Relaxed point defects in Fe4CoAl2 (R-3m)

Each is one defect in a periodic cell, named by the atoms that it adds and removes. Nearby atoms may have rearranged, and its site needn't be the most stable one. Unless it was free, the lattice is the bulk crystal's, which may come from another functional.

One Fe vacancy (Al22Co11Fe43, net moment 116.4 μB), relaxed in r2SCAN:
76
Lattice="-6.1184 -5.8874 5.8206 -8.1579 2.355 -5.8206 2.0395 -10.5974 0" pbc="T T T"
Al -6.108 -3.526 -4.96
Al -8.16 0.004 -4.976
Fe -6.117 -5.885 -4.058
Fe -8.158 -2.351 -4.075
Fe -6.118 1.176 -4.061
Fe -6.119 -8.243 -3.43
Fe -8.16 -4.708 -3.438
Fe -4.076 -4.712 -3.426
Fe -10.202 -1.178 -3.436
Fe -6.115 -1.181 -3.433
Fe -6.119 -10.599 -2.414
Fe -8.16 -7.062 -2.413
Fe -4.073 -7.067 -2.414
Fe -10.206 -3.536 -2.404
Fe -6.115 -3.538 -2.388
Fe -4.077 -0.002 -2.394
Fe -10.19 -5.888 -1.758
Fe -2.042 -5.892 -1.758
Fe -12.233 -2.352 -1.755
Fe -8.162 -2.357 -1.764
Fe -4.081 -2.354 -1.751
Fe -8.148 -9.413 -1.743
Fe -4.086 -9.422 -1.741
Fe -6.116 -5.903 -1.74
Al -8.161 -11.774 -0.862
Al -10.198 -8.247 -0.856
Al -2.038 -8.246 -0.863
Al -12.247 -4.717 -0.865
Al -8.152 -4.707 -0.863
Al -4.084 -4.708 -0.855
Al -6.118 -1.193 -0.858
Al -2.034 -1.177 -0.861
Al -6.115 -8.246 -0.838
Co -10.175 -10.585 0.015
Co -6.116 -10.634 -0.037
Co -2.057 -10.592 0.005
Co -12.241 -7.062 -0.004
Co -8.185 -7.051 -0.035
Co -4.052 -7.052 -0.036
Co 0.002 -7.057 -0.008
Co -6.119 -3.557 0.015
Co -10.2 -3.536 -0.011
Co -2.038 -3.526 -0.005
Al -6.119 -12.966 0.855
Al -10.19 -12.95 0.851
Al -8.046 -9.358 0.873
Al -4.188 -9.362 0.873
Al -0.007 -9.414 0.851
Al -6.118 -6.016 0.872
Al -10.198 -5.889 0.856
Al -2.041 -5.884 0.852
Al -4.088 -2.361 0.865
Fe -0.004 -11.775 1.757
Fe -8.136 -11.741 1.751
Fe -4.101 -11.742 1.752
Fe -10.151 -8.246 1.758
Fe -2.084 -8.245 1.751
Fe -8.133 -4.747 1.751
Fe -4.107 -4.746 1.755
Fe -8.154 -14.132 2.379
Fe -2.042 -10.599 2.39
Fe -6.119 -10.523 2.378
Fe -8.092 -7.101 2.38
Fe -4.146 -7.105 2.378
Fe -6.118 -3.529 2.396
Fe -2.039 -12.952 3.434
Fe -6.119 -12.949 3.419
Fe -8.173 -9.428 3.43
Fe -4.064 -9.429 3.43
Fe -6.118 -5.865 3.429
Fe -6.12 -8.238 3.961
Fe -6.118 -15.298 4.063
Fe -4.079 -11.777 4.065
Al -4.069 -14.122 4.974
Al -6.12 -10.582 4.951
Co -6.12 -5.89 5.817

One Co vacancy (Al22Co10Fe44, net moment 117.5 μB), relaxed in r2SCAN:
76
Lattice="-6.1184 -5.8874 5.8206 -8.1579 2.355 -5.8206 2.0395 -10.5974 0" pbc="T T T"
Al -6.12 -3.513 -4.976
Al -8.155 0.006 -4.949
Fe -6.121 -5.863 -4.085
Fe -8.158 -2.357 -4.053
Fe -6.098 1.169 -4.086
Fe -6.117 -8.242 -3.46
Fe -8.163 -4.709 -3.423
Fe -4.079 -4.703 -3.427
Fe -10.196 -1.178 -3.423
Fe -6.112 -1.178 -3.427
Fe -6.116 -10.587 -2.401
Fe -8.149 -7.073 -2.402
Fe -4.087 -7.066 -2.4
Fe -10.192 -3.531 -2.391
Fe -6.122 -3.527 -2.393
Fe -4.079 -0.001 -2.398
Fe -8.151 -9.416 -1.765
Fe -4.084 -9.414 -1.767
Fe -10.195 -5.889 -1.759
Fe -6.12 -5.894 -1.768
Fe -4.079 -2.355 -1.766
Fe -2.04 -5.887 -1.747
Fe -8.158 -2.355 -1.746
Fe -12.219 -2.341 -1.737
Al -10.199 -8.247 -0.857
Al -12.241 -4.704 -0.871
Al -8.162 -4.71 -0.852
Al -4.077 -4.708 -0.854
Al -6.113 -1.171 -0.857
Al -2.031 -1.176 -0.871
Al -8.148 -11.765 -0.846
Al -6.117 -8.244 -0.849
Al -2.052 -8.237 -0.846
Co -10.213 -10.619 -0.002
Co -6.115 -10.597 0.002
Co -2.012 -10.6 -0.003
Co -8.155 -7.068 -0.003
Co -4.082 -7.062 0.003
Co 0.012 -7.09 0.005
Co -12.249 -7.04 -0.005
Co -10.225 -3.53 0.003
Co -6.122 -3.533 -0.002
Co -2.024 -3.511 0.002
Al -10.185 -5.893 0.846
Al -6.12 -5.886 0.849
Al -4.088 -2.365 0.846
Al -10.206 -12.954 0.871
Al -6.124 -12.959 0.857
Al -8.16 -9.422 0.854
Al -4.075 -9.42 0.852
Al 0.005 -9.426 0.871
Al -2.038 -5.883 0.857
Fe -4.079 -11.775 1.746
Fe -0.018 -11.789 1.737
Fe -10.197 -8.243 1.747
Fe -8.158 -11.775 1.766
Fe -6.117 -8.236 1.768
Fe -2.042 -8.241 1.759
Fe -8.153 -4.716 1.767
Fe -4.086 -4.714 1.765
Fe -8.157 -14.129 2.398
Fe -6.115 -10.603 2.393
Fe -2.044 -10.599 2.391
Fe -8.15 -7.064 2.4
Fe -4.088 -7.057 2.402
Fe -6.12 -3.542 2.401
Fe -6.125 -12.952 3.427
Fe -2.041 -12.951 3.423
Fe -8.158 -9.427 3.427
Fe -4.074 -9.421 3.423
Fe -6.12 -5.888 3.46
Fe -6.139 -15.299 4.086
Fe -4.079 -11.773 4.053
Fe -6.115 -8.267 4.085
Al -4.082 -14.135 4.949
Al -6.117 -10.617 4.976

One Al vacancy (Al21Co11Fe44, net moment 120.5 μB), relaxed in r2SCAN:
76
Lattice="-6.1184 -5.8874 5.8206 -8.1579 2.355 -5.8206 2.0395 -10.5974 0" pbc="T T T"
Co -6.12 -8.245 -5.791
Al -6.103 -3.541 -4.959
Al -8.159 0.005 -4.976
Fe -8.158 -2.36 -4.083
Fe -6.115 -5.9 -4.035
Fe -6.122 1.177 -4.037
Fe -6.118 -8.247 -3.352
Fe -8.162 -4.717 -3.442
Fe -4.069 -4.715 -3.431
Fe -10.197 -1.182 -3.438
Fe -6.116 -1.192 -3.433
Fe -6.117 -10.628 -2.423
Fe -8.181 -7.053 -2.418
Fe -4.052 -7.059 -2.422
Fe -6.111 -3.556 -2.389
Fe -10.21 -3.541 -2.411
Fe -4.085 0.002 -2.396
Fe -10.203 -5.885 -1.756
Fe -2.032 -5.89 -1.764
Fe -12.229 -2.351 -1.758
Fe -8.156 -2.376 -1.771
Fe -4.081 -2.354 -1.755
Fe -8.098 -9.39 -1.711
Fe -4.133 -9.398 -1.707
Fe -6.115 -5.961 -1.705
Al -8.151 -11.779 -0.868
Al -10.193 -8.245 -0.862
Al -2.042 -8.242 -0.867
Al -12.252 -4.716 -0.851
Al -8.155 -4.716 -0.867
Al -4.077 -4.715 -0.862
Al -6.123 -1.202 -0.862
Fe -6.115 -8.248 -0.756
Al -2.036 -1.171 -0.847
Co -10.155 -10.578 0.008
Co -6.113 -10.62 -0.047
Co -2.076 -10.585 0
Co -12.244 -7.071 -0.001
Co -8.171 -7.06 -0.039
Co -4.069 -7.063 -0.043
Co 0.005 -7.062 -0.012
Co -6.113 -3.581 0.013
Co -10.2 -3.538 -0.015
Co -2.035 -3.525 -0.005
Al -10.187 -12.951 0.848
Al -6.114 -12.968 0.847
Al -0.009 -9.416 0.849
Al -2.046 -5.889 0.843
Al -8.015 -9.344 0.881
Al -4.216 -9.348 0.883
Al -6.119 -6.051 0.889
Al -10.2 -5.888 0.855
Al -4.083 -2.358 0.864
Fe -8.128 -11.737 1.741
Fe -4.1 -11.742 1.748
Fe -2.094 -8.246 1.747
Fe -8.126 -4.748 1.748
Fe -4.111 -4.748 1.749
Fe 0.004 -11.771 1.778
Fe -10.144 -8.25 1.752
Fe -8.151 -14.13 2.376
Fe -2.043 -10.598 2.388
Fe -6.115 -10.526 2.377
Fe -8.097 -7.097 2.389
Fe -4.15 -7.102 2.383
Fe -6.113 -3.531 2.401
Fe -6.114 -12.949 3.414
Fe -2.026 -12.95 3.433
Fe -8.17 -9.427 3.431
Fe -4.069 -9.431 3.434
Fe -6.118 -5.867 3.45
Fe -6.123 -8.239 3.975
Fe -6.123 -15.299 4.062
Fe -4.071 -11.785 4.064
Al -6.119 -10.587 4.949
Al -4.064 -14.13 4.985
